Relaxed surfaces of Cs6CdTl6Pb6 (R-3)

Miller indices refer to the conventional cell with roughly a = 16.6 Å, c = 10.4 Å. A slab's termination, or an adsorbate's site, needn't be the most stable one. Unless it was free, the lattice is the bulk crystal's, which may come from another functional.

A (11-20) slab (2 Cd, 12 Cs, 12 Pb and 12 Tl atoms), relaxed in r2SCAN:
38
Lattice="10.122 0 0 3.5195 9.7204 0 0 0 32.9026" pbc="T T F"
Cs 9.387 9.033 8.527
Pb 13.101 9.168 9.325
Cs 3.735 3.494 9.635
Tl 10.454 2.439 10.295
Pb 5.991 9.522 10.45
Cs 8.165 5.5 10.79
Pb 7.532 1.338 11.222
Tl 4.3 6.813 11.199
Tl 11.178 7.734 11.697
Cd 3.513 9.692 12.329
Tl 2.468 1.919 13.006
Tl 9.397 2.897 13.514
Pb 6.098 8.379 13.498
Cs 5.622 4.044 13.728
Pb 7.645 0.18 14.226
Tl 3.087 7.229 14.356
Cs 9.073 6.435 14.999
Pb 0.56 0.49 15.326
Cs 4.557 0.766 16.452
Cs 2.264 4.094 16.451
Pb 6.261 4.37 17.577
Cs 11.389 8.146 17.903
Tl 7.253 7.351 18.546
Pb 9.298 4.68 18.677
Cs 1.199 0.816 19.174
Tl 7.546 1.963 19.388
Pb 4.242 6.202 19.404
Tl 4.353 2.941 19.897
Cd 6.828 4.888 20.574
Tl 9.284 6.846 21.206
Pb 9.411 3.522 21.68
Tl 6.041 7.768 21.704
Cs 12.297 9.081 22.112
Pb 4.349 5.058 22.453
Tl 6.489 2.422 22.608
Cs 3.086 1.367 23.268
Pb 7.362 5.413 23.577
Cs 11.075 5.548 24.375

A (11-20) slab (2 Cd, 12 Cs, 12 Pb and 12 Tl atoms), relaxed in r2SCAN with the first 17 atoms held:
38
Lattice="10.122 0 0 3.5195 9.7204 0 0 0 31.7894" pbc="T T F"
Tl 9.527 2.934 12.408
Pb 5.945 8.23 12.442
Cs 5.628 4.045 12.64
Pb 7.618 0.295 13.019
Tl 2.886 7.231 13.162
Cs 9.07 6.464 13.896
Pb 0.509 0.428 14.244
Cs 2.254 4.095 15.319
Cs 4.567 0.765 15.357
Pb 6.312 4.433 16.432
Cs 11.392 8.116 16.78
Tl 7.454 7.349 17.514
Pb 9.325 4.565 17.657
Cs 1.192 0.815 18.036
Pb 4.395 6.35 18.234
Tl 7.416 1.926 18.268
Tl 4.248 3.073 18.705
Pb 13.04 9.254 8.246
Cs 4.165 2.97 8.437
Cs 8.208 5.803 9.211
Tl 10.657 2.504 9.291
Pb 5.956 9.376 9.435
Pb 7.615 1.459 10.037
Tl 4.078 6.716 10.061
Tl 11.047 7.852 10.517
Cd 13.616 9.705 11.228
Tl 2.542 1.787 11.976
Cd 6.812 4.847 19.487
Tl 9.368 6.611 20.27
Tl 6.187 7.751 20.647
Pb 9.222 3.324 20.687
Cs 12.409 8.875 20.967
Pb 4.308 5.169 21.304
Tl 6.21 2.326 21.446
Cs 2.495 1.787 21.72
Pb 7.276 5.203 22.562
Cs 8.499 8.819 23.462
Cs 11.079 5.146 23.572

A (10-11) slab (2 Cd, 12 Cs, 12 Pb and 12 Tl atoms), relaxed in r2SCAN:
38
Lattice="10.122 0 0 -3.3013 9.5685 0 0 0 33.1683" pbc="T T F"
Cs 0.847 8.87 8.502
Tl -2.82 9.033 9.214
Cs 6.384 3.411 9.558
Pb -0.353 2.373 10.489
Tl 4.199 9.396 10.463
Cs 2.092 5.469 10.879
Pb 2.579 1.315 11.28
Tl 5.981 6.681 11.27
Pb -1.004 7.618 11.749
Cd 6.794 9.546 12.381
Pb 7.764 1.898 13.048
Tl 0.741 2.887 13.57
Pb 4.199 8.272 13.567
Cs 4.568 3.924 13.802
Tl 2.571 0.139 14.33
Pb 7.195 7.164 14.312
Cs 1.267 6.353 15.17
Tl 9.517 0.495 15.526
Cs 5.618 0.826 16.605
Cs 8.024 4.111 16.564
Tl 4.125 4.443 17.642
Cs -1.049 8.153 17.998
Tl 0.948 4.798 18.838
Pb 3.145 7.341 18.856
Cs 9.073 1.013 19.367
Tl 2.778 2.05 19.598
Pb 6.142 6.233 19.601
Pb 5.877 3.039 20.121
Cd 3.546 4.96 20.787
Pb 1.223 6.887 21.419
Pb 0.94 3.622 21.888
Tl 4.359 7.825 21.898
Cs -1.874 9.037 22.289
Pb 3.872 2.565 22.679
Tl 6.142 5.11 22.705
Cs 7.257 1.527 23.61
Tl 3.038 5.473 23.955
Cs -0.629 5.636 24.666

A (02-21) slab (2 Cd, 12 Cs, 12 Pb and 12 Tl atoms), relaxed in r2SCAN with the first 10 atoms held:
38
Lattice="11.7507 0 0 -0.188 11.7492 0 0 0 27.7237" pbc="T T F"
Tl 2.762 0.012 12.585
Pb 9.155 0.026 12.618
Cs -0.063 5.871 12.952
Pb 0.068 1.652 13.546
Tl -0.156 10.046 13.66
Tl 5.843 7.485 14.064
Pb 5.808 4.13 14.178
Cs 5.751 11.66 14.771
Tl 3.114 5.77 15.139
Pb 8.471 5.756 15.105
Tl 11.721 1.711 8.072
Pb 11.506 10.116 8.259
Cs -0.078 5.886 8.438
Pb 2.413 11.737 9.212
Tl 8.778 11.713 9.211
Cs 5.843 1.975 10.652
Cs 5.656 9.716 10.674
Cd 11.725 0.016 10.859
Pb 1.643 2.624 10.87
Tl 10.064 2.725 10.944
Tl 1.503 9.019 10.873
Pb 9.921 9.107 10.966
Cs 7.927 5.857 11.334
Cs 3.608 5.856 11.456
Cs 2.079 11.675 16.267
Cs 9.511 11.675 16.389
Tl 7.562 3.057 16.78
Pb 7.517 8.425 16.758
Pb 4.232 3.158 16.854
Cd 5.901 5.766 16.864
Tl 4.184 8.513 16.85
Cs 0.031 7.815 17.049
Cs 0.033 3.807 17.071
Pb 3.274 5.794 18.512
Tl 8.66 5.819 18.513
Cs 5.765 11.645 19.286
Pb 5.932 7.415 19.465
Tl 5.905 4.071 19.652

A (13-41) slab (3 Cd, 18 Cs, 18 Pb and 18 Tl atoms), relaxed in r2SCAN with the first 23 atoms held:
57
Lattice="11.7507 0 0 5.4994 18.6647 0 0 0 28.9637" pbc="T T F"
Cs 3.754 1.909 12.641
Cs 7.809 1.964 12.625
Cs 5.503 14.358 12.567
Cs 11.559 8.18 12.699
Pb 5.755 5.583 13.208
Pb 7.338 8.427 13.242
Cs 11.687 0.021 13.298
Tl 3.984 8.378 13.379
Tl 11.407 11.881 13.775
Tl 8.613 16.588 13.924
Pb 13.97 16.615 13.899
Cd 11.375 15.025 14.482
Tl 14.136 13.462 15.04
Pb 8.779 13.435 15.065
Tl 11.342 18.168 15.188
Tl 1.515 3.007 15.585
Pb 9.912 2.958 15.721
Cs 5.563 11.364 15.666
Pb 11.495 5.803 15.756
Cs 5.691 3.206 16.265
Cs 9.441 9.422 16.338
Cs 13.496 9.476 16.323
Cs 5.495 15.692 16.397
Tl 7.412 6.518 8.068
Pb 4.059 6.503 8.26
Pb 5.655 9.315 8.26
Cs 11.566 6.658 8.505
Cs 15.1 12.396 8.939
Cs 7.797 12.523 8.909
Tl 5.699 4.266 10.056
Tl 2.91 8.928 10.185
Pb 8.31 8.976 10.172
Cs 11.465 11.239 10.161
Cd 5.706 7.413 10.719
Tl 8.443 5.916 11.335
Pb 3.072 5.886 11.355
Tl 5.64 10.579 11.437
Tl 13.106 14.181 11.863
Pb 9.7 14.132 11.994
Pb 11.305 16.949 12.022
Cs 11.596 4.115 12.423
Cs 5.639 7.272 16.689
Pb 11.442 13.086 16.892
Pb 13.052 15.93 16.928
Tl 9.626 15.875 17.094
Tl 11.663 0.712 17.449
Pb 2.446 5.513 17.55
Tl 8.805 5.456 17.631
Cd 11.572 3.928 18.187
Tl 2.639 2.34 18.699
Pb 8.976 2.284 18.711
Tl 11.552 7.112 18.87
Cs 11.267 18.465 19.308
Pb 11.656 1.95 20.54
Cs 5.759 4.513 20.571
Pb 1.481 4.834 20.598
Tl 9.887 4.799 20.808
